Relaxed structures from a DFT study of the aqueous oxidation of the Si-Ge bond of Si(OSiH3)(GeH3)2-GeH3 (a cluster model of SiGe under its native oxide) by peracetic acid; 3 further explicit waters

They can include metastable forms and fragments. Learned potentials proposed many of the starting structures.

The reactants' complex (2 C, 3 Ge, 22 H, 7 O and 2 Si atoms, singlet), relaxed in B3LYP-D4 in a continuum of water:
36
pbc="F F F"
Si 1.417 -1.169 1.176
O 0.301 -0.84 -0.013
Si -0.875 -1.723 -0.832
Ge -2.086 -3.103 0.711
Ge -2.362 -0.233 -1.973
Ge 0.237 -3.109 -2.442
O -0.204 3.114 -0.233
O -1.217 2.253 0.291
C -0.898 1.709 1.485
C -2.041 0.905 2.022
O 0.17 1.879 2.039
O 3.679 2.028 -0.702
O 1.181 1.386 -1.586
O 2.566 3.222 1.487
H 0.739 -1.236 2.49
H 2.421 -0.087 1.156
H 2.062 -2.473 0.89
H -2.936 -4.119 -0.079
H -1.106 -3.888 1.611
H -3.024 -2.282 1.617
H -3.393 0.409 -1.027
H -1.597 0.881 -2.712
H -3.13 -1.069 -3.021
H 1.192 -4.109 -1.757
H 1.066 -2.249 -3.421
H -0.798 -3.911 -3.258
H 0.346 2.468 -0.802
H -2.538 1.506 2.8
H -1.645 -0.006 2.49
H -2.766 0.654 1.24
H 3.351 2.493 0.109
H 4.099 2.717 -1.239
H 2.121 1.568 -1.329
H 0.935 0.571 -1.106
H 3.04 3.05 2.314
H 1.69 2.792 1.605

The products' complex (2 C, 3 Ge, 22 H, 7 O and 2 Si atoms, singlet), relaxed in B3LYP-D4 in a continuum of water:
36
pbc="F F F"
Si 0.18 -2.725 -0.756
O -0.431 -1.26 -0.316
Si -1.355 0.028 -0.764
Ge -2.956 -0.709 -2.398
Ge -2.434 0.932 1.174
Ge 0.623 1.188 -2.959
O -0.394 1.191 -1.426
O 0.752 0.289 2.503
C 1.113 -0.968 2.36
C 0.247 -1.932 3.117
O 2.068 -1.323 1.666
O 0.173 3.52 -0.074
O 3.144 0.144 -0.41
O 2.123 2.08 1.243
H 0.104 -3.642 0.402
H -0.631 -3.272 -1.873
H 1.584 -2.581 -1.2
H -3.824 -1.863 -1.85
H -3.902 0.449 -2.784
H -2.272 -1.206 -3.691
H -3.817 1.485 0.764
H -2.667 -0.173 2.224
H -1.649 2.081 1.836
H -0.317 1.65 -4.08
H 1.112 -0.253 -3.154
H 1.745 2.183 -2.658
H 2.815 -0.437 0.315
H 0.642 -2.951 3.041
H 0.178 -1.625 4.171
H -0.77 -1.896 2.697
H 1.464 2.653 0.778
H -0.532 3.685 0.57
H 4.105 0.022 -0.417
H -0.125 2.721 -0.567
H 2.571 1.559 0.536
H 1.331 0.955 1.98

An intermediate (2 C, 3 Ge, 22 H, 7 O and 2 Si atoms, singlet), relaxed in B3LYP-D4 in a continuum of water:
36
pbc="F F F"
Si -2.883 -1.044 -2.306
O -1.95 -0.2 -1.255
Si -0.375 -0.42 -0.39
Ge -1.275 0.781 1.497
Ge -0.457 -2.803 -0.074
Ge 0.882 0.25 -2.356
O 1.432 -0.306 0.346
O 1.522 -0.672 1.749
C 2.395 -1.666 1.984
C 2.395 -2.034 3.44
O 3.069 -2.196 1.122
O 1.975 2.341 0.433
O -0.046 3.619 -0.308
O -1.789 2.495 -1.755
H -3.425 -0.11 -3.327
H -2.098 -2.102 -2.995
H -4.024 -1.689 -1.606
H -2.384 1.777 1.08
H -1.963 -0.224 2.459
H -0.265 1.575 2.356
H 0.485 -3.557 -1.043
H -0.049 -3.232 1.354
H -1.88 -3.368 -0.31
H 2.134 -0.625 -2.606
H 1.37 1.717 -2.36
H -0.026 0.091 -3.602
H 0.786 3.033 -0.002
H 1.877 -3.002 3.542
H 3.433 -2.163 3.776
H 1.882 -1.285 4.056
H 1.821 1.355 0.43
H 2.153 2.573 1.358
H -0.731 3.096 -0.901
H -0.518 3.904 0.495
H -1.539 2.562 -2.69
H -1.933 1.528 -1.589

A reactant or product on its own (3 Ge, 12 H, 2 O and 2 Si atoms, singlet), relaxed in B3LYP-D4 in a continuum of water:
19
pbc="F F F"
Si -0.744 2.256 -1.392
O -0.362 0.662 -1.241
Si 0.019 -0.597 -0.244
Ge 0.132 -2.559 -1.604
Ge -1.645 -0.71 1.483
O 1.499 -0.365 0.418
Ge 2.2 0.88 1.556
H 0.496 3.06 -1.509
H -1.516 2.707 -0.207
H -1.563 2.423 -2.615
H 1.212 -2.41 -2.698
H -1.221 -2.821 -2.301
H 0.477 -3.802 -0.757
H -1.436 -1.958 2.368
H -3.071 -0.786 0.895
H -1.582 0.529 2.404
H 3.674 0.981 1.148
H 2.006 0.325 2.973
H 1.423 2.185 1.324
